Relaxed structures: Im-3m Li(100) on Fm-3m Rh(110)

5 cells of Li(100) on 6 of Rh(110), with [012] along [001]; the film is strained by +3.6% and −2.3% in the plane and −0.7% along its normal. The learned potential PET-MAD placed the film on the substrate, for up to three pairs of terminations. DFT then relaxed up to 6 Å on each side of the interface, with the rest of the substrate held and the rest of the film rigid, and the same atoms of each slab alone.

The interface (Li35Rh54), relaxed in r2SCAN+rVV10:
89
Lattice="0 7.589 0 -8.0494 0 0 0 0 34.56" pbc="T T F"
Rh -8.044 3.792 6.59
Rh -5.361 3.792 6.59
Rh -2.678 3.792 6.59
Rh -8.044 7.587 6.59
Rh -5.361 7.587 6.59
Rh -2.678 7.587 6.59
Rh -6.706 1.897 7.793
Rh -4.023 1.897 7.793
Rh -1.34 1.897 7.793
Rh -6.706 5.692 7.793
Rh -4.023 5.692 7.793
Rh -1.34 5.692 7.793
Rh -8.047 0.001 9.152
Rh -5.364 0.001 9.152
Rh -2.681 0.001 9.152
Rh -8.047 3.796 9.152
Rh -5.364 3.796 9.152
Rh -2.681 3.796 9.152
Rh -6.707 1.897 10.523
Rh -4.024 1.897 10.523
Rh -1.341 1.897 10.523
Rh -6.707 5.692 10.523
Rh -4.024 5.692 10.523
Rh -1.341 5.692 10.523
Rh -5.366 0 11.819
Rh -2.683 0 11.819
Rh 0 0 11.819
Rh -5.366 3.795 11.819
Rh -2.683 3.795 11.819
Rh 0 3.795 11.819
Rh -6.707 1.896 13.167
Rh -4.027 1.9 13.168
Rh -1.343 1.901 13.163
Rh -6.707 5.693 13.174
Rh -4.028 5.69 13.168
Rh -1.342 5.688 13.16
Rh -5.368 0 14.52
Rh -2.685 0 14.486
Rh -0.001 0.002 14.502
Rh -5.366 3.795 14.509
Rh -2.69 3.794 14.522
Rh 0 3.794 14.505
Rh -1.344 5.688 15.835
Rh -6.71 1.907 15.859
Rh -4.028 1.891 15.866
Rh -1.347 1.901 15.855
Rh -6.713 5.683 15.884
Rh -4.028 5.699 15.867
Rh -0.004 3.799 17.145
Rh -2.685 7.576 17.109
Rh -0.007 0.006 17.155
Rh -5.332 3.804 17.156
Rh -2.681 3.797 17.206
Rh -5.423 7.584 17.166
Li -1.34 1.849 18.345
Li -1.294 5.753 18.297
Li -4.021 1.639 18.4
Li -6.632 2.12 18.412
Li -4.058 5.853 18.452
Li -6.656 5.507 18.583
Li -7.402 0.233 19.619
Li -4.037 3.612 19.554
Li -1.091 3.885 19.677
Li -2.274 7.445 19.758
Li -4.897 0.264 20.881
Li -6.563 3.457 20.951
Li -1.725 1.902 21.485
Li -3.193 5.088 21.511
Li -0.189 6.214 21.505
Li -7.339 1.112 22.989
Li -4.12 2.63 22.989
Li -0.9 4.148 22.989
Li -5.729 5.666 22.989
Li -2.51 7.183 22.989
Li -4.927 0.355 24.662
Li -1.707 1.873 24.662
Li -6.537 3.391 24.662
Li -3.317 4.908 24.662
Li -0.097 6.426 24.662
Li -7.342 1.12 26.32
Li -4.122 2.638 26.32
Li -0.902 4.156 26.32
Li -5.732 5.673 26.32
Li -2.512 7.191 26.32
Li -4.931 0.363 28.154
Li -1.711 1.881 28.154
Li -6.541 3.398 28.154
Li -3.321 4.916 28.154
Li -0.102 6.434 28.154

The strained slab of Im-3m Li(100) alone (Li35), relaxed in r2SCAN+rVV10:
35
Lattice="0 7.589 0 -8.0494 0 0 0 0 24" pbc="T T F"
Li -4.965 0.364 6.834
Li -1.745 1.881 6.834
Li -6.575 3.399 6.834
Li -3.355 4.917 6.834
Li -0.136 6.435 6.834
Li -7.376 1.121 8.669
Li -4.156 2.638 8.669
Li -0.937 4.156 8.669
Li -5.766 5.674 8.669
Li -2.546 7.192 8.669
Li -4.959 0.357 10.327
Li -1.74 1.874 10.327
Li -6.569 3.392 10.327
Li -3.349 4.91 10.327
Li -0.13 6.428 10.327
Li -7.373 1.113 12.001
Li -4.153 2.631 12.001
Li -0.933 4.149 12.001
Li -5.763 5.667 12.001
Li -2.543 7.184 12.001
Li -4.96 0.356 13.674
Li -1.74 1.874 13.674
Li -6.57 3.392 13.674
Li -3.35 4.909 13.674
Li -0.131 6.427 13.674
Li -7.375 1.121 15.332
Li -4.156 2.639 15.332
Li -0.936 4.157 15.332
Li -5.766 5.675 15.332
Li -2.546 7.192 15.332
Li -4.965 0.364 17.166
Li -1.745 1.882 17.166
Li -6.574 3.4 17.166
Li -3.355 4.917 17.166
Li -0.135 6.435 17.166
